Crystal record: Be2Hg2ZnTe5 (I-4m2)

This crystal was derived from Cd2Hg2ZnTe5 (I-4m2; itself a constructed crystal) by replacing Cd by Be.

How was it computed?
PBEsol: plane-wave DFT (VASP), gave the structure
HSE06: hybrid DFT (VASP), at the PBEsol geometry
MACE-MPA-0: machine-learned potential, relaxed for itself

Computing times, on virtual CPUs of a shared Intel Xeon server
Method | k-points | One run
PBEsol (VASP) | 6×6×6 | 2 min on 1 CPU
r2SCAN (VASP) | 6×6×6 | 3 min on 4 CPUs
mTASK (VASP) | 6×6×6 | 8.3 min on 1 CPU
B3PW91 (VASP) | 3×3×3 | 1.9 min on 8 CPUs
HSE06 (VASP) | 3×3×3 | 2.2 min on 8 CPUs
MACE-MPA-0 | n/a | under 1 s on 1 CPU
One run is the wall time to compute the 10-atom cell from scratch, at fixed geometry with those k-points, plus any analysis of its bands, orbitals and charges, which differs between methods.

Spin-orbit coupling is left out of the properties listed below, though the crystal holds Hg and Te.

What does the calculation predict?
Band gap (eV): PBEsol gives 0.61, HSE06 gives 1.48
Formation energy (eV/atom): PBEsol gives −0.228, MACE-MPA-0 gives −0.279
Volume per atom (Å³): PBEsol gives 27.92, MACE-MPA-0 gives 29.34
Bulk modulus (GPa): PBEsol gives 50, MACE-MPA-0 gives 47

In PBEsol the gap is direct; the valence edge is mainly Te p; the conduction edge is mainly Hg s and Te s.

What is known of its stability?
At 0 K, PBEsol finds a vibration that is very soft or unstable.

Where are the atoms?
The crystal is tetragonal (I-4m2). Its primitive cell in JSON:
{"lattice_angstrom": [[0.0, -4.2475, 0.0], [-4.2475, 0.0, 0.0], [2.1238, -2.1238, -15.474]], "species": ["Zn", "Be", "Be", "Te", "Te", "Te", "Te", "Te", "Hg", "Hg"], "fractional": [[0.0, 0.0, 0.0], [0.4078, 0.5922, 0.1843], [0.5922, 0.4078, 0.8157], [0.25, 0.25, 0.5], [0.0499, 0.4501, 0.9001], [0.4501, 0.0499, 0.0999], [0.6335, 0.8665, 0.733], [0.8665, 0.6335, 0.267], [0.192, 0.808, 0.6159], [0.808, 0.192, 0.3841]]}